Relaxed point defects in ReOs2Ir (Cmcm)

Each is one defect in a periodic cell, named by the atoms that it adds and removes. Nearby atoms may have rearranged, and its site needn't be the most stable one. Unless it was free, the lattice is the bulk crystal's, which may come from another functional.

Cu in place of one Re atom (CuIr12Os24Re11), relaxed in r2SCAN:
48
Lattice="0 9.4722 0 -8.2458 -4.7361 0 -2.7486 4.7361 8.6956" pbc="T T T"
Cu -8.246 -3.163 1.087
Os -6.862 -0.779 1.09
Os -4.133 -0.779 1.088
Ir -8.246 1.577 1.087
Re -5.501 1.569 1.085
Ir -2.761 1.575 1.088
Os -6.879 3.941 1.09
Os -4.113 3.957 1.086
Os -1.384 3.958 1.084
Ir -5.484 6.311 1.086
Re -2.745 6.305 1.088
Os -1.367 8.677 1.084
Re -2.738 3.177 3.245
Re -5.508 7.907 3.249
Ir -8.246 -1.573 3.297
Os -6.859 0.785 3.264
Os -4.14 0.776 3.259
Re -8.249 3.181 3.257
Ir -5.49 3.156 3.272
Os -6.895 5.513 3.289
Os -4.106 5.508 3.261
Os -1.388 5.517 3.263
Ir -2.755 7.892 3.265
Os -1.349 10.249 3.286
Os -9.63 -0.775 5.445
Ir -8.244 1.586 5.433
Re -5.497 1.56 5.435
Os -9.61 3.961 5.425
Os -6.888 3.952 5.432
Os -4.107 3.952 5.438
Re -8.245 6.3 5.419
Ir -5.497 6.316 5.435
Os -6.851 8.694 5.442
Os -4.143 8.694 5.427
Ir -2.75 11.058 5.437
Re -2.749 6.3 5.45
Os -9.645 0.777 7.583
Re -8.257 3.177 7.624
Ir -5.505 3.156 7.598
Os -9.606 5.517 7.607
Os -6.889 5.508 7.608
Os -4.099 5.513 7.58
Ir -8.239 7.892 7.604
Re -5.487 7.907 7.62
Ir -2.748 7.9 7.573
Os -6.854 10.248 7.61
Os -4.136 10.257 7.606
Re -2.745 12.653 7.613

Cu in place of one Os atom (CuIr12Os23Re12), relaxed in r2SCAN:
48
Lattice="0 9.4722 0 -8.2458 -4.7361 0 -2.7486 4.7361 8.6956" pbc="T T T"
Re -8.242 -3.168 1.083
Cu -6.866 -0.789 1.089
Os -4.122 -0.772 1.089
Ir -8.254 1.596 1.088
Re -5.495 1.557 1.092
Ir -2.751 1.588 1.088
Os -6.883 3.957 1.089
Os -4.109 3.954 1.085
Os -1.387 3.954 1.092
Ir -5.492 6.31 1.088
Re -2.75 6.299 1.09
Os -1.37 8.694 1.094
Ir -8.237 -1.577 3.286
Os -6.846 0.779 3.284
Os -4.132 0.782 3.27
Re -8.236 3.184 3.256
Ir -5.491 3.158 3.269
Re -2.743 3.181 3.263
Os -6.882 5.529 3.255
Os -4.101 5.522 3.263
Os -1.371 5.514 3.252
Re -5.494 7.928 3.282
Ir -2.738 7.888 3.265
Os -1.354 10.259 3.264
Os -9.63 -0.779 5.448
Ir -8.239 1.586 5.444
Re -5.492 1.558 5.44
Os -9.603 3.954 5.442
Os -6.878 3.959 5.437
Os -4.106 3.956 5.436
Re -8.246 6.299 5.441
Ir -5.492 6.321 5.437
Re -2.743 6.296 5.43
Os -6.855 8.69 5.431
Os -4.133 8.689 5.426
Ir -2.744 11.057 5.426
Os -9.627 0.794 7.609
Re -8.242 3.193 7.588
Ir -5.488 3.152 7.603
Os -9.595 5.515 7.591
Os -6.881 5.519 7.607
Os -4.106 5.52 7.606
Ir -8.237 7.892 7.612
Re -5.489 7.919 7.614
Ir -2.74 7.897 7.588
Os -4.12 10.248 7.624
Os -6.847 10.258 7.61
Re -2.742 12.653 7.615

Cu in place of one Ir atom (CuIr11Os24Re12), relaxed in r2SCAN:
48
Lattice="0 9.4722 0 -8.2458 -4.7361 0 -2.7486 4.7361 8.6956" pbc="T T T"
Re -8.246 -3.183 1.087
Os -6.87 -0.793 1.088
Os -4.132 -0.788 1.088
Cu -8.246 1.579 1.087
Re -5.505 1.564 1.084
Ir -2.749 1.58 1.089
Os -6.871 3.944 1.087
Os -4.114 3.949 1.086
Os -1.376 3.943 1.086
Ir -5.497 6.316 1.085
Re -2.74 6.3 1.09
Os -1.375 8.68 1.087
Ir -8.246 -1.575 3.261
Os -6.883 0.794 3.27
Os -4.135 0.783 3.258
Re -8.246 3.162 3.275
Ir -5.502 3.152 3.266
Re -2.75 3.178 3.254
Os -6.882 5.52 3.261
Os -4.112 5.518 3.262
Os -1.362 5.53 3.269
Re -5.496 7.912 3.259
Ir -2.744 7.888 3.271
Os -1.364 10.258 3.258
Os -9.633 -0.779 5.435
Ir -8.245 1.586 5.437
Re -5.497 1.558 5.435
Os -9.607 3.957 5.434
Os -6.884 3.954 5.438
Os -4.111 3.954 5.431
Re -8.247 6.296 5.43
Ir -5.497 6.32 5.435
Re -2.748 6.296 5.44
Os -6.86 8.693 5.439
Os -4.135 8.693 5.431
Ir -2.749 11.059 5.432
Os -9.63 0.785 7.611
Re -8.244 3.178 7.615
Ir -5.493 3.152 7.604
Os -9.633 5.53 7.6
Os -6.882 5.518 7.608
Os -4.113 5.52 7.609
Ir -8.25 7.888 7.598
Re -5.498 7.912 7.61
Ir -2.748 7.897 7.609
Os -6.86 10.255 7.611
Os -4.111 10.267 7.6
Re -2.749 12.634 7.594
